Relaxed structures from a DFT study of the etch step *GaCl + HCl(g) → *GaCl-Cl + H (on 1 N) (HCl splitting its H-Cl bond; once the site has reacted with 1 HCl) on bare GaN(10-10)

They can include metastable forms, forms that only their symmetry keeps from distorting, and reference structures, such as a clean host or a free molecule. Many lattices were held, and may come from another functional. Learned potentials proposed many of the starting structures, and made any amorphous part.

A slab (2 Cl, 48 Ga, 2 H and 48 N atoms), relaxed in r2SCAN+rVV10 with the first 48 atoms held:
100
Lattice="10.8451 0 0 -4.9375 9.0948 0 0 0 25" pbc="T T F"
N 8.517 0.959 6
N 0.464 2.475 6
N 3.256 3.991 6
N 6.048 5.507 6
N -2.005 7.022 6
N 0.787 8.538 6
Ga 1.319 0.9 6.248
Ga 4.111 2.416 6.248
Ga 6.903 3.932 6.249
Ga -1.15 5.448 6.248
Ga 1.642 6.963 6.248
Ga 4.434 8.479 6.248
Ga 6.825 0.746 6.797
Ga -1.228 2.262 6.797
Ga 1.564 3.777 6.797
Ga 4.356 5.293 6.797
Ga -3.697 6.809 6.797
Ga -0.904 8.325 6.797
N 3.105 0.939 6.881
N 5.897 2.455 6.882
N -2.155 3.97 6.882
N 0.637 5.486 6.881
N 3.429 7.002 6.881
N -4.624 8.518 6.881
N 7.118 0.207 8.729
N -0.935 1.723 8.729
N 1.857 3.238 8.729
N 4.649 4.754 8.729
N -3.404 6.27 8.729
N -0.612 7.786 8.729
Ga -0.011 0.02 8.779
Ga 2.781 1.536 8.779
Ga 5.574 3.052 8.779
Ga -2.48 4.567 8.779
Ga 0.313 6.083 8.779
Ga 3.105 7.599 8.779
N 1.699 0.199 9.649
Ga 8.215 1.515 9.622
N 4.491 1.715 9.649
Ga 0.163 3.03 9.622
N 7.283 3.232 9.65
Ga 2.955 4.546 9.622
N -0.77 4.747 9.649
Ga 5.747 6.062 9.622
N 2.023 6.262 9.649
Ga -2.306 7.577 9.622
N 4.815 7.778 9.649
Ga 0.486 9.093 9.622
Ga 1.398 0.759 11.495
N 8.503 0.954 11.482
Ga 4.197 2.27 11.512
N 0.461 2.476 11.483
Ga 6.973 3.786 11.508
N 3.261 3.99 11.485
Ga -1.078 5.327 11.497
N 6.056 5.51 11.476
Ga 1.721 6.834 11.513
N -1.996 7.037 11.48
Ga 4.498 8.335 11.509
N 0.775 8.534 11.483
Ga 9.586 2.283 12.334
Ga 1.548 3.82 12.333
Ga 6.784 0.76 12.397
N 3.08 0.954 12.395
N 5.886 2.483 12.405
N -2.154 4.001 12.409
Ga 4.35 5.335 12.358
N 0.607 5.512 12.42
Ga -3.696 6.847 12.357
N 3.414 7.029 12.417
Ga -0.91 8.349 12.428
N -4.634 8.553 12.401
N 7.104 0.181 14.239
N 1.871 3.195 14.235
N 4.686 4.727 14.243
N -3.392 6.272 14.211
Ga 2.874 1.502 14.268
N 9.912 1.69 14.255
Ga 8.294 4.541 14.273
Ga 0.365 6.152 14.298
N -0.612 7.805 14.293
Ga 5.876 9.052 14.275
Ga 5.581 2.992 14.353
Ga 3.106 7.59 14.378
Ga 0.112 3.119 14.828
Ga 8.099 1.625 14.908
Ga 2.908 4.666 14.873
Ga 5.685 6.203 14.9
N 1.705 0.186 15.11
N 4.473 1.729 15.145
N 7.29 3.234 15.144
N -0.77 4.745 15.114
N 2.037 6.222 15.116
Ga -2.307 7.57 15.172
N 4.822 7.782 15.153
Ga 5.389 0.101 15.257
H 1.574 0.435 16.093
H -0.927 4.994 16.096
Cl -2.277 6.844 17.233
Cl 1.089 8.687 17.277

A slab (2 Cl, 48 Ga, 2 H and 48 N atoms), relaxed in r2SCAN+rVV10 with the first 48 atoms held:
100
Lattice="10.8451 0 0 -4.9375 9.0948 0 0 0 25" pbc="T T F"
N 8.517 0.959 6
N 0.464 2.475 6
N 3.256 3.991 6
N 6.048 5.507 6
N -2.005 7.022 6
N 0.787 8.538 6
Ga 1.319 0.9 6.248
Ga 4.111 2.416 6.248
Ga 6.903 3.932 6.249
Ga -1.15 5.448 6.248
Ga 1.642 6.963 6.248
Ga 4.434 8.479 6.248
Ga 6.825 0.746 6.797
Ga -1.228 2.262 6.797
Ga 1.564 3.777 6.797
Ga 4.356 5.293 6.797
Ga -3.697 6.809 6.797
Ga -0.904 8.325 6.797
N 3.105 0.939 6.881
N 5.897 2.455 6.882
N -2.155 3.97 6.882
N 0.637 5.486 6.881
N 3.429 7.002 6.881
N -4.624 8.518 6.881
N 7.118 0.207 8.729
N -0.935 1.723 8.729
N 1.857 3.238 8.729
N 4.649 4.754 8.729
N -3.404 6.27 8.729
N -0.612 7.786 8.729
Ga -0.011 0.02 8.779
Ga 2.781 1.536 8.779
Ga 5.574 3.052 8.779
Ga -2.48 4.567 8.779
Ga 0.313 6.083 8.779
Ga 3.105 7.599 8.779
N 1.699 0.199 9.649
Ga 8.215 1.515 9.622
N 4.491 1.715 9.649
Ga 0.163 3.03 9.622
N 7.283 3.232 9.65
Ga 2.955 4.546 9.622
N -0.77 4.747 9.649
Ga 5.747 6.062 9.622
N 2.023 6.262 9.649
Ga -2.306 7.577 9.622
N 4.815 7.778 9.649
Ga 0.486 9.093 9.622
Ga 1.397 0.761 11.496
N 8.51 0.953 11.486
Ga 4.192 2.271 11.509
N 0.464 2.474 11.48
Ga 6.975 3.787 11.51
N 3.26 3.988 11.482
Ga -1.074 5.309 11.508
N 6.054 5.511 11.482
Ga 1.72 6.832 11.51
N -1.998 7.026 11.481
Ga 4.509 8.335 11.507
N 0.782 8.54 11.485
Ga 9.591 2.296 12.341
Ga 1.543 3.823 12.341
Ga 6.795 0.769 12.383
N 3.083 0.952 12.4
N 5.88 2.48 12.41
N 8.671 3.998 12.401
Ga 4.345 5.329 12.352
N 0.622 5.522 12.401
Ga -3.692 6.836 12.369
N 3.418 7.033 12.413
Ga -0.914 8.341 12.4
N -4.626 8.545 12.405
N -0.919 1.693 14.244
N 1.87 3.201 14.235
N 4.669 4.727 14.246
N -3.391 6.265 14.246
N 7.12 0.183 14.266
Ga 2.852 1.526 14.265
Ga 5.582 3.006 14.348
Ga 8.367 4.543 14.332
Ga 0.33 6.078 14.332
N -0.607 7.787 14.267
Ga 5.87 9.064 14.271
Ga 3.116 7.573 14.353
Ga 0.075 3.195 14.84
Ga 8.132 1.659 14.885
Ga 2.882 4.679 14.874
Ga 5.673 6.201 14.888
Ga 5.363 0.116 15.062
N 1.705 0.187 15.101
N 7.279 3.237 15.143
N -0.775 4.76 15.11
N 2.028 6.249 15.129
Ga -2.305 7.578 15.122
N 4.472 1.727 15.156
N 4.82 7.786 15.16
H 1.573 0.439 16.082
Cl -2.102 7.153 17.329
H -0.438 7.888 17.425
Cl 0.806 8.503 17.378

A slab (2 Cl, 48 Ga, 2 H and 48 N atoms), relaxed in r2SCAN+rVV10 with the first 48 atoms held:
100
Lattice="10.8451 0 0 -4.9375 9.0948 0 0 0 25" pbc="T T F"
N 8.517 0.959 6
N 0.464 2.475 6
N 3.256 3.991 6
N 6.048 5.507 6
N -2.005 7.022 6
N 0.787 8.538 6
Ga 1.319 0.9 6.248
Ga 4.111 2.416 6.248
Ga 6.903 3.932 6.249
Ga -1.15 5.448 6.248
Ga 1.642 6.963 6.248
Ga 4.434 8.479 6.248
Ga 6.825 0.746 6.797
Ga -1.228 2.262 6.797
Ga 1.564 3.777 6.797
Ga 4.356 5.293 6.797
Ga -3.697 6.809 6.797
Ga -0.904 8.325 6.797
N 3.105 0.939 6.881
N 5.897 2.455 6.882
N -2.155 3.97 6.882
N 0.637 5.486 6.881
N 3.429 7.002 6.881
N -4.624 8.518 6.881
N 7.118 0.207 8.729
N -0.935 1.723 8.729
N 1.857 3.238 8.729
N 4.649 4.754 8.729
N -3.404 6.27 8.729
N -0.612 7.786 8.729
Ga -0.011 0.02 8.779
Ga 2.781 1.536 8.779
Ga 5.574 3.052 8.779
Ga -2.48 4.567 8.779
Ga 0.313 6.083 8.779
Ga 3.105 7.599 8.779
N 1.699 0.199 9.649
Ga 8.215 1.515 9.622
N 4.491 1.715 9.649
Ga 0.163 3.03 9.622
N 7.283 3.232 9.65
Ga 2.955 4.546 9.622
N -0.77 4.747 9.649
Ga 5.747 6.062 9.622
N 2.023 6.262 9.649
Ga -2.306 7.577 9.622
N 4.815 7.778 9.649
Ga 0.486 9.093 9.622
Ga 1.393 0.768 11.496
N 8.525 0.956 11.483
Ga 4.183 2.285 11.497
N 0.473 2.483 11.485
Ga 6.97 3.799 11.509
N 3.259 3.991 11.478
Ga -1.075 5.298 11.51
N 6.038 5.511 11.494
Ga 1.721 6.823 11.51
N -2.012 7.014 11.474
Ga 4.52 8.328 11.506
N 0.781 8.54 11.481
Ga 6.814 0.768 12.344
Ga -1.242 2.304 12.349
N 3.098 0.957 12.411
N 5.87 2.467 12.416
Ga 1.56 3.834 12.38
N 8.661 3.995 12.407
Ga 4.321 5.322 12.397
N 0.618 5.519 12.389
Ga -3.698 6.827 12.392
N 3.418 7.037 12.399
Ga -0.931 8.326 12.362
N -4.617 8.547 12.406
N 7.146 0.183 14.246
Ga 2.769 1.541 14.234
N 1.884 3.234 14.238
N -0.633 7.757 14.219
N -0.913 1.692 14.251
Ga 5.616 3.078 14.29
Ga 8.373 4.551 14.349
N 4.63 4.73 14.266
Ga 0.35 6.049 14.326
N -3.386 6.269 14.269
Ga 3.126 7.533 14.337
Ga 5.869 9.056 14.277
Ga 5.4 0.004 14.89
Ga 8.147 1.665 14.885
Ga 0.101 3.187 14.872
Ga 5.671 6.183 14.907
N 1.706 0.193 15.104
N 4.513 1.66 15.118
N 7.273 3.229 15.15
N -0.769 4.746 15.1
N 2.009 6.284 15.129
N 4.821 7.778 15.144
Ga 2.886 4.649 15.214
Ga -2.299 7.569 15.195
H 1.57 0.449 16.085
H 4.344 1.964 16.083
Cl 3.228 3.746 17.207
Cl -1.891 7.336 17.311
